Relaxed surfaces of OHfTi (Cmmm)

Miller indices refer to the conventional cell with roughly a = 7.6 Å, b = 7.0 Å, c = 3.1 Å. A slab's termination, or an adsorbate's site, needn't be the most stable one. Unless it was free, the lattice is the bulk crystal's, which may come from another functional.

A (110) slab (12 Hf, 12 O and 12 Ti atoms), relaxed in r2SCAN with the first 14 atoms held:
36
Lattice="6.0301 0 0 2.8007 5.3402 0 0 0 30.4337" pbc="T T F"
O 0.341 0.206 12.645
O 4.756 2.876 12.645
Hf 6.592 2.163 13.757
Hf 4.977 4.833 13.757
Ti 3.558 2.151 14.158
Ti 7.973 4.822 14.158
O 3.526 0.309 15.217
O 1.911 2.979 15.217
Ti 1.88 1.137 16.276
Ti 6.295 3.807 16.276
Hf 4.875 1.125 16.676
Hf 3.261 3.795 16.676
O 0.681 0.412 17.789
O 5.097 3.082 17.789
O 0.019 0.011 7.723
Hf 6.123 1.848 8.611
Hf 4.48 4.564 8.611
Ti 7.52 4.547 8.882
Ti 3.161 1.911 9.177
O 3.154 0.042 10.049
O 1.502 2.774 10.049
Ti 1.538 0.93 11.133
Ti 5.964 3.607 11.122
Hf 4.527 0.907 11.518
Hf 2.905 3.588 11.518
Hf 6.941 2.382 18.915
Hf 5.333 5.04 18.915
Ti 3.899 2.358 19.301
Ti 8.304 5.022 19.311
O 3.935 0.514 20.385
O 2.283 3.246 20.385
Ti 2.277 1.377 21.257
Ti 6.748 4.081 21.551
Hf 5.344 1.44 21.823
Hf 3.758 4.064 21.823
O 5.419 3.277 22.711

A (110) slab (6 Hf, 6 O and 6 Ti atoms), relaxed in r2SCAN with the first 6 atoms held:
18
Lattice="3.1204 0 0 0 5.1599 0 0 0 29.3208" pbc="T T F"
Hf 1.56 1.6 12.645
Ti 0 4.158 13.045
O 1.56 3.177 14.104
Ti 0 2.197 15.163
Hf 1.56 4.754 15.563
O 0 0.796 16.676
Hf 1.56 1.102 7.345
Ti 0 3.895 8.058
O 1.56 2.655 8.828
Ti 0 1.666 9.907
Hf 1.56 4.186 10.485
O 0 0.374 11.506
Hf 1.56 1.947 17.851
Ti 0 4.481 18.148
O 1.56 3.622 19.252
Ti 0 2.738 20.321
Hf 1.56 0.179 20.671
O 0 1.255 21.505

A (021) slab (20 Hf, 20 O and 20 Ti atoms), relaxed in r2SCAN with the first 18 atoms held:
60
Lattice="6.0301 0 0 -2.548 11.7879 0 0 0 26.6531" pbc="T T F"
Ti 5.614 0.336 11.202
Ti 4.34 6.23 11.202
O 2.801 2.606 12.161
O 1.527 8.5 12.161
Ti -0.012 4.876 13.121
Ti -1.286 10.77 13.121
O 5.645 0.31 13.327
Hf 0.965 1.982 13.327
Hf 3.022 4.532 13.327
O 4.371 6.204 13.327
Hf -0.309 7.876 13.327
Hf 1.748 10.426 13.327
Ti 3.999 1.639 13.532
Ti 2.725 7.533 13.532
O 1.186 3.909 14.492
O -0.088 9.803 14.492
Ti 5.677 0.285 15.452
Ti 4.403 6.179 15.452
O 6.008 0.042 7.77
O 1.595 3.598 8.37
O 0.298 9.473 8.396
Ti 1.874 8.142 8.624
Hf 0.312 1.886 8.681
Ti 3.231 2.395 8.666
Hf 2.924 5.306 8.727
Hf 1.738 11.075 8.698
Hf -1.05 7.776 8.751
Ti -0.123 4.946 8.95
Ti -1.342 10.828 8.858
O 4.46 1.274 9.813
O 3.142 7.203 9.879
Ti 1.606 3.601 10.769
Ti 0.307 9.468 10.785
Hf 2.561 0.697 10.928
Hf 3.329 9.163 10.942
Hf 4.649 3.218 10.991
O -0.058 4.907 11.008
Hf 1.288 6.582 10.987
O -1.297 10.786 10.99
O 2.77 7.501 15.646
O 4.01 1.623 15.663
Hf -0.616 3.246 15.711
Hf 1.425 5.827 15.666
Hf -1.937 9.19 15.662
Hf 0.151 11.712 15.725
Ti 2.406 2.94 15.868
Ti 1.106 8.808 15.884
O -0.429 5.206 16.774
O -1.747 11.134 16.84
Ti 2.836 7.463 17.703
Ti 4.055 1.58 17.795
Hf 3.763 4.632 17.902
Hf -0.211 7.103 17.926
Hf 0.975 1.334 17.956
Ti 0.839 4.267 18.029
Ti -0.518 10.013 17.987
Hf 2.4 10.523 17.972
O 2.415 2.936 18.258
O 1.118 8.811 18.283
O 5.283 0.579 18.884

A (201) slab (10 Hf, 10 O and 10 Ti atoms), relaxed in r2SCAN with the first 12 atoms held:
30
Lattice="6.0301 0 0 -1.9554 5.7042 0 0 0 25.9988" pbc="T T F"
O 5.986 0.031 11.274
Hf 3.022 2.149 12.316
Ti -0.012 1.783 12.479
O 1.186 3.46 12.479
Ti 2.384 5.138 12.479
Hf -0.65 4.772 12.641
O 4.371 1.185 13.683
Hf 1.407 3.302 14.724
Ti 2.725 0.587 14.887
Ti 4.403 2.936 14.887
O -0.429 4.614 14.887
Hf 5.721 0.221 15.049
O 4.511 1.085 7.443
Hf -1.694 5.518 7.542
Ti -0.406 2.804 7.819
Ti 1.291 5.179 7.819
Hf 2.647 2.417 7.856
O -0.344 4.554 8.879
Hf 4.63 1 9.894
Ti 1.592 0.627 10.052
O 2.79 2.314 10.055
Ti 3.998 3.995 10.052
Hf 0.989 3.601 10.268
O 2.728 2.359 16.078
Hf -0.201 4.451 17.195
Hf 4.127 1.359 17.303
Ti 1.143 1.76 17.278
Ti 2.781 4.052 17.278
O 5.921 0.078 17.437
O 1.181 3.464 18.286

A (100) slab (8 Hf, 8 O and 8 Ti atoms), relaxed in r2SCAN with the first 12 atoms held:
24
Lattice="3.1204 0 0 0 7.0101 0 0 0 28.5089" pbc="T T F"
Hf 1.56 3.505 11.287
Hf 1.56 0 11.797
O 0 0 13.435
Ti 0 2.062 13.435
O 1.56 3.505 13.435
Ti 0 4.948 13.435
Hf 1.56 0 15.074
Hf 1.56 3.505 15.584
O 1.56 0 17.222
Ti 0 1.443 17.222
O 0 3.505 17.222
Ti 0 5.567 17.222
Hf 1.56 0 7.558
Hf 1.56 3.505 8.048
O 0 3.505 9.62
O 1.56 0 9.681
Ti 0 1.447 9.659
Ti 0 5.563 9.659
Hf 1.56 3.505 18.873
Hf 1.56 0 19.373
Ti 0 2.045 20.816
Ti 0 4.965 20.816
O 0 0 20.915
O 1.56 3.505 21.221

A (010) slab (10 Hf, 10 O and 10 Ti atoms), relaxed in r2SCAN with the first 16 atoms held:
30
Lattice="3.1204 0 0 0 7.5735 0 0 0 31.9068" pbc="T T F"
O 0 0 12.448
Hf 1.56 1.638 12.448
O 1.56 3.787 12.448
Hf 1.56 5.935 12.448
Ti 0 3.787 13.892
Ti 0 0 14.51
O 1.56 0 15.953
Hf 1.56 2.149 15.953
O 0 3.787 15.953
Hf 1.56 5.425 15.953
Ti 0 0 17.397
Ti 0 3.787 18.015
O 0 0 19.458
Hf 1.56 1.638 19.458
O 1.56 3.787 19.458
Hf 1.56 5.935 19.458
Ti 0 0 7.661
O 0 3.787 8.805
O 1.56 0 8.961
Hf 1.56 2.189 8.999
Hf 1.56 5.384 8.999
Ti 0 0 10.383
Ti 0 3.787 10.998
Ti 0 3.787 20.909
Ti 0 0 21.523
O 1.56 0 22.946
Hf 1.56 2.189 22.908
Hf 1.56 5.384 22.908
O 0 3.787 23.102
Ti 0 0 24.246

A (310) slab (10 Hf, 10 O and 10 Ti atoms), relaxed in r2SCAN with the first 10 atoms held:
30
Lattice="3.1204 0 0 0 11.1762 0 0 0 26.1774" pbc="T T F"
O 0 9.162 11.552
Ti 0 7.222 12.25
Hf 1.56 2.011 12.386
O 1.56 5.864 12.739
Hf 1.56 9.717 13.093
Ti 0 4.506 13.228
O 0 2.566 13.927
Ti 0 0.626 14.626
Hf 1.56 6.592 14.761
O 1.56 10.445 15.115
Hf 1.56 4.092 7.769
O 1.56 8.206 7.791
Ti 0 9.666 7.893
Hf 1.56 0.969 8.188
Ti 0 6.752 8.259
O 0 4.808 9.12
Ti 0 2.836 10.015
Hf 1.56 8.529 10.036
O 1.56 1.349 10.306
Hf 1.56 5.331 10.628
Ti 0 11.096 10.706
Hf 1.56 3.185 15.488
Ti 0 9.061 15.501
O 0 7.125 16.268
Ti 0 5.186 17.061
Hf 1.56 11 17.216
O 1.56 3.84 17.732
Hf 1.56 7.734 17.683
Ti 0 2.433 17.752
O 0 0.676 18.388

A (131) slab (12 Hf, 12 O and 12 Ti atoms), relaxed in r2SCAN with the first 12 atoms held:
36
Lattice="6.0301 0 0 -2.8887 7.5649 0 0 0 25.1094" pbc="T T F"
Hf 0.965 3.681 11.132
Ti 3.999 3.418 11.433
O -0.385 2.09 11.647
O 1.186 5.873 11.647
Ti 1.262 0.763 11.86
Hf 4.296 0.5 12.162
Hf -0.65 5.639 12.947
Ti 2.384 5.375 13.249
O 2.46 0.266 13.463
O 4.031 4.048 13.463
Ti -0.353 2.721 13.676
Hf 2.681 2.457 13.978
Hf 4.187 0.001 7.57
O 0.042 5.732 7.815
Ti -1.89 6.782 7.925
O 4.332 2.018 8.107
Ti 1.807 4.822 8.338
Hf -1.173 4.068 8.626
Hf 2.594 1.735 9.343
Ti -0.419 1.431 9.649
O 1.234 0.139 9.781
O 2.884 3.906 9.765
Ti 0.065 6.432 9.994
Hf 3.088 6.097 10.445
Hf 0.558 0.041 14.665
Ti 0.692 7.271 15.116
O 0.762 2.232 15.344
O 2.412 6 15.328
Ti 4.065 4.707 15.461
Hf 1.052 4.404 15.767
Hf 4.819 2.071 16.483
Ti 1.839 1.316 16.772
O -0.686 4.12 17.002
Ti 2.647 6.921 17.184
O 3.604 0.406 17.295
Hf -0.541 6.137 17.539

A (111) slab (10 Hf, 10 O and 10 Ti atoms), relaxed in r2SCAN with the first 10 atoms held:
30
Lattice="5.1599 0 0 0.3981 6.0169 0 0 0 27.2412" pbc="T T F"
Ti 1.4 1.943 11.737
Hf 1.202 4.997 11.71
Ti 3.361 0.131 12.836
Hf 3.958 3.094 12.864
O 2.381 1.846 13.621
O 5.16 4.855 13.621
Hf 0.804 0.598 14.377
Ti 1.4 3.561 14.405
Ti 3.361 1.75 15.504
Hf 3.958 4.712 15.532
Ti 3.722 2.774 7.801
Hf 4.449 5.665 7.777
O 2.745 4.51 8.13
O 5.171 1.482 8.223
Hf 1.091 3.414 8.971
Ti 1.52 0.374 9.06
Hf 4.013 1.404 10.236
Ti 3.69 4.455 10.201
O 2.376 0.222 10.961
O 5.177 3.233 10.957
O 4.745 0.459 16.284
O 2.385 3.47 16.28
Hf 0.749 2.289 17.005
Ti 1.47 5.254 17.04
Ti 3.241 3.319 18.181
Hf 3.671 0.278 18.27
O 4.751 2.211 19.018
O 2.415 5.199 19.111
Ti 1.039 0.918 19.44
Hf 0.711 4.044 19.464

A (130) slab (20 Hf, 20 O and 20 Ti atoms), relaxed in r2SCAN with the first 22 atoms held:
60
Lattice="6.2407 0 0 0 11.8887 0 0 0 26.1642" pbc="T T F"
Ti 0 10.43 11.112
Ti 3.12 10.43 11.112
Hf 1.56 4.151 11.332
Hf 4.681 4.151 11.332
O 1.56 6.204 11.966
O 4.681 6.204 11.966
Hf 1.56 8.257 12.599
Hf 4.681 8.257 12.599
Ti 0 1.977 12.819
Ti 3.12 1.977 12.819
O 0 9.822 13.082
O 3.12 9.822 13.082
Ti 0 5.778 13.345
Ti 3.12 5.778 13.345
Hf 1.56 11.387 13.565
Hf 4.681 11.387 13.565
O 1.56 1.552 14.198
O 4.681 1.552 14.198
Hf 1.56 3.605 14.832
Hf 4.681 3.605 14.832
Ti 0 9.214 15.052
Ti 3.12 9.214 15.052
O 1.56 3.6 7.64
Hf 1.56 5.552 8.32
O 0.018 7.21 8.442
O 3.103 7.21 8.442
Hf 4.681 5.54 8.548
Ti 0.013 11.305 8.493
Ti 3.107 11.305 8.493
Ti 0.105 3.063 8.763
Ti 3.016 3.063 8.763
Hf 1.56 8.726 9.042
Hf 4.681 8.738 9.045
O 1.56 10.825 9.729
O 4.681 10.837 9.695
Hf 1.56 1.01 10.451
Hf 4.681 0.976 10.499
Ti 3.125 6.715 10.605
Ti 6.236 6.715 10.605
O 3.141 2.59 10.814
O 6.22 2.59 10.814
O 0.021 5.165 15.351
O 3.1 5.165 15.351
Ti 0.005 1.04 15.559
Ti 3.116 1.04 15.559
Hf 4.681 6.746 15.713
Hf 1.56 6.779 15.665
O 4.681 8.819 16.435
O 1.56 8.807 16.47
Hf 1.56 10.906 17.119
Hf 4.681 10.918 17.122
Ti 3.225 4.693 17.401
Ti 6.136 4.693 17.401
Hf 1.56 2.216 17.616
O 3.138 0.545 17.722
O 6.223 0.545 17.722
Ti 3.133 8.339 17.671
Ti 6.228 8.339 17.671
Hf 4.681 2.203 17.844
O 4.681 4.156 18.524
